Relaxed surfaces of W3SiRu2C (Fd-3m)

Miller indices refer to the conventional cell with roughly a = 11.3 Å. A slab's termination, or an adsorbate's site, needn't be the most stable one. Unless it was free, the lattice is the bulk crystal's, which may come from another functional.

A (111) slab (8 C, 16 Ru, 8 Si and 24 W atoms), relaxed in r2SCAN with the first 21 atoms held:
56
Lattice="8.0194 0 0 -4.0097 6.945 0 0 0 26.3857" pbc="T T F"
W 4.462 0.261 11.569
W 7.567 0.261 11.569
W 6.015 2.95 11.569
C 0 2.315 12.019
C 4.01 2.315 12.019
Si -2.005 5.788 12.019
C 2.005 5.788 12.019
W 2.005 1.68 12.468
W 0.452 4.369 12.468
W 3.557 4.369 12.468
Ru -2.005 4.214 13.918
Ru -3.367 6.574 13.918
Ru -0.642 6.574 13.918
W -0.452 2.054 14.105
W 4.462 2.054 14.105
W 2.005 6.31 14.105
Ru 2.005 3.473 14.442
Si 2.005 1.158 15.293
C 6.015 1.158 15.293
Si 0 4.63 15.293
Si 4.01 4.63 15.293
Ru -0.513 2.019 7.369
Ru 4.522 2.019 7.369
Ru 2.005 6.379 7.369
W 2.005 1.672 7.804
W 0.446 4.373 7.804
W 3.564 4.373 7.804
Ru -2.005 5.788 7.854
Si 4.032 0.013 8.627
Si 7.997 0.013 8.627
Si 6.015 3.447 8.627
C 2.005 3.473 8.823
Ru 6.015 1.158 9.493
W 0.432 2.564 9.963
W 3.578 2.564 9.963
W 2.005 5.289 9.963
Ru 2.005 0.388 10.082
Ru -0.667 5.015 10.082
Ru 4.676 5.015 10.082
Ru -2.005 5.788 16.133
W 4.428 0.242 16.457
W 7.601 0.242 16.457
W 6.015 2.989 16.457
Ru 0.647 2.689 16.677
Ru 3.363 2.689 16.677
Ru 2.005 5.04 16.677
W 2.005 0.515 18.215
W -0.556 4.951 18.215
W 4.566 4.951 18.215
W -0.61 1.963 18.685
W 4.62 1.963 18.685
Si 2.005 3.473 18.682
W 2.005 6.492 18.685
C -2.005 3.552 18.817
C -3.94 6.905 18.817
C -0.069 6.905 18.817

A (110) slab (12 C, 24 Ru, 12 Si and 36 W atoms), relaxed in r2SCAN with the first 28 atoms held:
84
Lattice="8.0194 0 0 0 11.3412 0 0 0 25.4065" pbc="T T F"
Ru 2.005 5.216 11.38
Ru 6.015 6.125 11.38
W 4.462 1.418 11.57
W 7.567 1.418 11.57
W 0.452 9.924 11.57
W 3.557 9.924 11.57
Si 2.005 2.835 12.022
C 6.015 2.835 12.022
C 2.005 8.506 12.022
Si 6.015 8.506 12.022
W 4.462 4.253 12.474
W 7.567 4.253 12.474
W 0.452 7.088 12.474
W 3.557 7.088 12.474
Ru 2.005 0.454 12.664
Ru 6.015 10.887 12.664
Si 0 0 14.027
Si 4.01 0 14.027
W 6.015 2.057 14.027
Ru 0.642 2.381 14.027
Ru 3.367 2.381 14.027
W 2.005 4.893 14.027
C 0 5.671 14.027
C 4.01 5.671 14.027
W 6.015 6.449 14.027
Ru 4.652 8.96 14.027
Ru 7.377 8.96 14.027
W 2.005 9.284 14.027
Ru 2.005 0.652 7.435
Ru 6.015 10.689 7.435
C 6.015 2.706 7.775
Si 2.005 2.904 7.838
Si 6.015 8.437 7.838
C 2.005 8.635 7.775
W 4.501 4.119 7.894
W 7.528 4.119 7.894
W 0.492 7.222 7.894
W 3.518 7.222 7.894
W 4.572 1.323 8.532
W 7.457 1.323 8.532
Ru 2.005 5.256 8.496
Ru 6.015 6.085 8.496
W 0.563 10.018 8.532
W 3.447 10.018 8.532
W 2.005 0.861 9.938
W 6.015 10.48 9.938
Ru 0.696 3.299 9.98
Ru 3.314 3.299 9.98
W 6.015 3.504 10.01
W 2.005 7.837 10.01
Ru 4.706 8.042 9.98
Ru 7.324 8.042 9.98
C 0 0 10.067
C 4.01 0 10.067
Si 0 5.671 10.076
Si 4.01 5.671 10.076
Ru 2.005 0.487 15.377
Ru 6.015 10.855 15.377
W 4.489 4.295 15.547
W 7.54 4.295 15.547
W 0.479 7.046 15.547
W 3.531 7.046 15.547
C 6.015 2.864 15.966
C 2.005 8.477 15.966
Si 2.005 2.817 16.06
Si 6.015 8.524 16.06
W 4.509 1.487 16.527
W 7.521 1.487 16.527
W 0.499 9.854 16.527
W 3.511 9.854 16.527
Ru 2.005 5.091 16.857
Ru 6.015 6.25 16.857
W 2.005 0.513 17.818
W 6.015 3.802 17.778
W 2.005 7.539 17.778
W 6.015 10.828 17.818
Ru 0.581 3.192 18.004
Ru 3.428 3.192 18.004
Si 0 5.671 18.016
Si 4.01 5.671 18.016
Ru 4.591 8.149 18.004
Ru 7.438 8.149 18.004
C 0 0 18.052
C 4.01 0 18.052

A (100) slab (8 C, 16 Ru, 8 Si and 24 W atoms), relaxed in r2SCAN:
56
Lattice="8.0194 0 0 0 8.0194 0 0 0 26.0812" pbc="T T F"
W 4.468 2.282 7.808
W 7.561 5.737 7.808
Ru 3.277 0.181 8.233
Ru 0.732 7.838 8.233
W 6.015 0 8.56
Si 1.863 2.018 8.71
Si 2.147 6.002 8.71
C 6.193 2.109 8.75
C 5.836 5.91 8.75
Ru 3.376 3.966 9.169
Ru 0.634 4.053 9.169
W 6.015 4.01 9.638
W 7.649 1.531 10.119
W 4.38 6.488 10.119
W 4.465 1.544 10.297
W 7.564 6.476 10.297
W 2.005 0 10.756
Ru 2.062 2.634 11.15
Ru 1.947 5.385 11.15
C 0.005 0.017 11.648
Si 0.006 3.983 11.567
Si 4.004 4.036 11.567
C 4.005 8.002 11.648
Ru 6.042 2.628 12.089
Ru 5.988 5.392 12.089
W 6.015 0 12.512
W 0.434 1.574 12.989
W 3.575 6.445 12.989
W 3.579 1.57 13.093
W 0.431 6.449 13.093
W 2.005 4.01 13.569
Ru 4.633 3.983 13.992
Ru 7.397 4.037 13.992
C 2.022 2 14.434
C 1.987 6.019 14.434
Si 5.988 1.999 14.514
Si 6.041 6.021 14.514
Ru 7.39 0.058 14.931
Ru 4.639 7.962 14.931
W 2.005 0 15.325
W 0.461 2.46 15.784
W 3.549 5.559 15.784
W 3.536 2.375 15.962
W 0.474 5.645 15.962
W 6.015 4.01 16.443
Ru 6.058 1.371 16.913
Ru 5.971 6.649 16.913
C 4.114 3.831 17.331
C 7.915 4.188 17.331
Si 4.023 0.142 17.371
Si 8.006 7.878 17.371
W 2.005 4.01 17.522
Ru 1.824 1.273 17.848
Ru 2.186 6.747 17.848
W 7.742 2.463 18.273
W 4.287 5.556 18.273

A (211) slab (20 C, 40 Ru, 20 Si and 60 W atoms), relaxed in r2SCAN with the first 52 atoms held:
140
Lattice="8.0194 0 0 0 19.6435 0 0 0 26.315" pbc="T T F"
W 4.462 1.188 11.104
W 7.567 1.188 11.104
W 4.462 15.92 11.104
W 7.567 15.92 11.104
Ru 4.652 7.923 11.213
Ru 7.377 7.923 11.213
Ru 2.005 14.47 11.258
W 2.005 2.825 11.478
W 2.005 7.736 11.478
Si 2.005 0 12
C 6.015 0 12
Ru 6.015 5.697 12
C 2.005 9.822 12
Si 6.015 9.822 12
Ru 6.015 13.946 12
W 2.005 11.908 12.522
W 2.005 16.819 12.522
Ru 2.005 5.173 12.742
Ru 4.652 11.721 12.787
Ru 7.377 11.721 12.787
W 4.462 3.723 12.896
W 7.567 3.723 12.896
W 4.462 18.456 12.896
W 7.567 18.456 12.896
Si 0 6.548 13.158
Si 4.01 6.548 13.158
C 0 16.37 13.158
C 4.01 16.37 13.158
W 0.452 9.373 13.419
W 3.557 9.373 13.419
W 0.452 14.283 13.419
W 3.557 14.283 13.419
Ru 0.642 1.375 13.528
Ru 3.367 1.375 13.528
Ru 6.015 7.923 13.573
W 6.015 1.188 13.793
W 6.015 15.92 13.793
Si 2.005 3.274 14.315
C 6.015 3.274 14.315
Ru 2.005 7.398 14.315
C 2.005 13.096 14.315
Si 6.015 13.096 14.315
Ru 2.005 18.793 14.315
W 6.015 5.36 14.837
W 6.015 10.271 14.837
Ru 0.642 5.173 15.102
Ru 3.367 5.173 15.102
Ru 6.015 18.269 15.057
W 0.452 11.908 15.211
W 3.557 11.908 15.211
W 0.452 16.819 15.211
W 3.557 16.819 15.211
Si 2.005 12.732 7.517
Ru 6.015 18.622 7.466
C 6.015 12.802 7.69
Ru 4.74 5.169 8.163
Ru 7.289 5.169 8.163
Ru 2.005 18.097 8.163
C 4.1 9.725 8.346
C 7.929 9.725 8.346
W 2.005 10.076 8.289
W 4.392 11.83 8.3
W 7.637 11.83 8.3
Si 4.071 0.11 8.435
Si 7.958 0.11 8.435
W 2.005 5.042 8.373
W 4.429 16.886 8.512
W 7.6 16.886 8.512
Ru 0.59 14.485 8.803
Ru 3.42 14.485 8.803
Ru 6.015 1.475 8.869
W 0.524 7.75 8.865
W 3.485 7.75 8.865
W 0.51 2.895 8.991
W 3.499 2.895 8.991
W 6.015 9.326 9.115
W 6.015 14.214 9.167
Si 6.015 6.764 9.436
Ru 2.005 0.847 9.466
Si 2.005 16.309 9.693
C 6.015 16.359 9.729
C 2.005 6.513 9.758
Ru 2.005 12.228 9.833
W 6.015 3.806 10.043
W 6.015 18.604 10.146
Ru 6.015 11.661 10.441
Ru 0.633 18.305 10.438
Ru 3.377 18.305 10.438
W 0.349 5.415 10.629
W 3.661 5.415 10.629
W 0.413 10.256 10.584
W 3.597 10.256 10.584
Si 4.027 13.114 10.791
Si 8.002 13.114 10.791
C 4.042 3.304 10.893
C 7.988 3.304 10.893
Si 4.048 19.631 15.419
Si 7.981 19.631 15.419
C 4.045 9.836 15.476
C 7.984 9.836 15.476
W 4.468 2.844 15.741
W 7.562 2.844 15.741
W 4.326 7.707 15.702
W 7.703 7.707 15.702
Ru 4.663 14.464 15.849
Ru 7.366 14.464 15.849
Ru 2.005 1.321 15.942
W 2.005 9.536 15.963
W 2.005 14.245 16.091
C 6.015 6.586 16.505
C 2.005 16.348 16.588
Ru 6.015 12.25 16.675
Si 6.015 16.444 16.656
Ru 6.015 0.73 16.895
Si 2.005 6.309 16.87
W 2.005 18.415 17.034
W 2.005 3.746 17.183
Ru 4.485 18.292 17.403
Ru 7.544 18.292 17.403
W 4.542 5.374 17.473
W 7.487 5.374 17.473
W 4.425 10.262 17.524
W 7.605 10.262 17.524
Ru 2.005 11.844 17.602
W 0.308 1.352 17.775
W 3.702 1.352 17.775
Si 4.014 13.059 17.819
Si 8.015 13.059 17.819
W 0.436 15.802 17.842
W 3.574 15.802 17.842
W 6.015 3.1 17.937
C 0.109 3.42 17.995
C 3.9 3.42 17.995
Ru 0.642 7.804 18.089
Ru 3.367 7.804 18.089
W 6.015 7.889 18.107
Ru 6.015 14.637 18.157
Si 2.005 9.736 18.611
C 6.015 9.791 18.674
Ru 2.005 14.191 18.902

A (311) slab (12 C, 24 Ru, 12 Si and 36 W atoms), relaxed in r2SCAN with the first 35 atoms held:
84
Lattice="8.0194 0 0 -4.0097 13.2987 0 0 0 24.9985" pbc="T T F"
W 0.452 2.827 10.789
W 3.557 2.827 10.789
Ru -2.005 11.873 10.854
Si 0 0 11.024
Si 4.01 0 11.024
Si -2.005 6.649 11.024
C 2.005 6.649 11.024
Ru 6.015 1.426 11.194
W 0.452 10.472 11.259
W 3.557 10.472 11.259
Ru 2.005 1.039 12.016
W 6.015 3.959 12.03
W 0.452 5.636 12.114
W 3.557 5.636 12.114
Ru -0.642 8.269 12.29
Ru 4.652 8.269 12.29
W 2.005 8.131 12.583
C 0 3.627 12.734
C 4.01 3.627 12.734
Si -2.005 10.276 12.734
C 2.005 10.276 12.734
W 2.005 12.421 12.885
Ru -3.367 12.283 13.178
Ru -0.642 12.283 13.178
W -0.452 1.618 13.354
W 4.462 1.618 13.354
W 2.005 3.295 13.438
Ru 6.015 6.215 13.452
W 0.452 10.081 14.209
W 3.557 10.081 14.209
Ru 2.005 5.828 14.273
Si 2.005 0.604 14.444
C 6.015 0.604 14.444
Si 0 7.254 14.444
Si 4.01 7.254 14.444
Ru 6.105 4.454 7.492
Si 4.075 5.878 7.498
Ru 2.158 7.168 7.621
Si 0.049 5.996 7.68
W 4.295 8.654 7.679
Si 2.027 12.329 7.799
C -1.963 12.502 7.938
W 0.436 3.235 8.086
W 3.605 3.185 8.092
Ru -2.015 7.073 8.496
W 4.429 11.603 8.615
W -0.364 11.655 8.748
Ru 4.607 0.976 8.767
Ru 7.436 0.996 8.797
W 1.975 9.83 8.916
W 1.976 0.815 9.168
C -0.057 9.634 9.213
Si 6.004 2.954 9.304
C 2.015 3.029 9.374
C 4.085 9.692 9.404
W 2.027 5.232 9.469
Ru 4.701 5.058 9.714
Ru -0.66 5.001 9.808
W 0.493 7.666 9.838
W 3.515 7.673 9.953
W -1.913 9.267 10.049
Ru 2.015 12.282 10.178
W -0.458 4.4 14.648
Ru -2.013 8.667 14.634
W 4.414 4.362 14.691
W -1.99 11.257 15.448
W 5.856 2.29 15.635
W 0.496 12.904 15.55
W 3.541 12.944 15.563
Ru 3.274 2.036 15.809
Ru 2.054 8.183 15.756
Ru 0.625 2.13 15.937
Si 2.108 4.176 16.144
W 6.006 6.376 16.123
C 5.797 4.319 16.31
W 2.01 10.752 16.329
C -0.104 11.053 16.369
C 4.12 11.09 16.373
Ru 0.553 6.181 16.546
Ru 3.536 6.221 16.536
W -0.246 8.98 16.477
W 4.316 9.037 16.487
Ru 1.942 0.07 16.757
W -0.461 3.95 17.151

A (331) slab (16 C, 32 Ru, 16 Si and 48 W atoms), relaxed in r2SCAN with the first 46 atoms held:
112
Lattice="8.0194 0 0 4.0097 17.4779 0 0 0 25.4047" pbc="T T F"
W 3.557 8.383 10.816
W 8.472 8.383 10.816
Ru 8.662 15.196 10.805
Ru 11.387 15.196 10.805
W 6.015 14.881 10.88
W 4.462 2.656 11.237
W 7.567 2.656 11.237
Si 2.005 4.14 11.352
C 6.015 4.14 11.352
Si 4.01 12.878 11.352
Si 8.019 12.878 11.352
W 4.462 5.623 11.467
W 7.567 5.623 11.467
W 10.024 10.876 11.824
Ru 4.652 10.561 11.898
Ru 7.377 10.561 11.898
W 4.462 17.374 11.887
W 7.567 17.374 11.887
Ru 2.005 1.969 12.523
W 6.015 8.116 12.474
Ru 10.024 13.633 12.574
Ru 6.015 1.085 12.731
C 4.01 7.359 12.653
C 8.019 7.359 12.653
C 6.015 16.098 12.653
Si 10.024 16.098 12.653
W 2.005 6.602 12.831
Ru 6.015 12.749 12.782
Ru 3.367 4.157 13.407
Ru 8.662 4.157 13.407
W 4.462 14.822 13.418
W 7.567 14.822 13.418
W 6.015 3.842 13.482
W 3.557 9.095 13.839
W 8.472 9.095 13.839
Si 4.01 1.84 13.953
Si 8.019 1.84 13.953
Si 6.015 10.579 13.953
C 10.024 10.579 13.953
W 3.557 12.062 14.068
W 8.472 12.062 14.068
W 6.015 17.315 14.425
W 4.462 6.335 14.489
W 7.567 6.335 14.489
Ru 8.662 17 14.5
Ru 11.387 17 14.5
Ru 2.005 1.387 7.496
C 6.015 3.012 7.686
Ru 10.024 17.383 7.702
Ru 4.49 8.827 8.255
Ru 7.54 8.827 8.255
W 4.479 1.926 8.368
W 7.55 1.926 8.368
C 6.015 15.163 8.492
W 2.005 8.381 8.582
Si 10.024 15.225 8.648
Si 4.051 6.392 8.812
Si 7.978 6.392 8.812
W 4.478 13.849 8.918
W 7.552 13.849 8.918
W 4.683 16.749 8.923
W 7.346 16.749 8.923
W 6.015 4.37 9.232
Ru 3.341 4.073 9.313
Ru 8.688 4.073 9.313
W 3.611 10.897 9.435
W 8.418 10.897 9.435
Ru 10.024 13.011 9.742
Ru 6.015 7.198 9.8
W 2.005 1.655 9.883
Si 6.015 9.613 10.022
Ru 6.015 12.064 9.976
C 4.021 0.892 10.109
C 8.008 0.892 10.109
Ru 2.005 6.26 10.07
C 10.024 9.706 10.1
W 10.024 17.472 10.208
Ru 2.005 2.59 15.129
Ru 6.015 8.422 15.11
W 10.024 14.723 15.063
C 6.015 5.035 15.22
C 3.94 13.86 15.209
C 8.089 13.86 15.209
Si 2.005 5.064 15.285
Ru 6.015 1.631 15.372
W 6.015 13.443 15.38
Ru 2.005 7.454 15.488
W 10.024 10.316 15.956
W 4.475 3.839 16.07
W 7.554 3.839 16.07
Ru 4.677 10.575 16.127
Ru 7.352 10.575 16.127
Si 3.988 8.312 16.521
Si 8.041 8.312 16.521
W 4.421 15.478 16.541
W 7.609 15.478 16.541
W 0.571 0.915 16.639
W 3.439 0.915 16.639
W 6.015 6.381 16.75
W 3.335 12.693 16.743
W 8.694 12.693 16.743
Si 10.024 17.061 16.754
C 6.015 16.873 16.857
Ru 3.447 5.89 17.089
Ru 8.582 5.89 17.089
W 2.005 3.301 17.497
W 6.015 2.328 17.638
Si 6.015 11.963 17.581
Ru 10.024 14.931 17.734
C 3.935 2.612 17.835
C 8.095 2.612 17.835
Ru 6.015 14.22 17.986
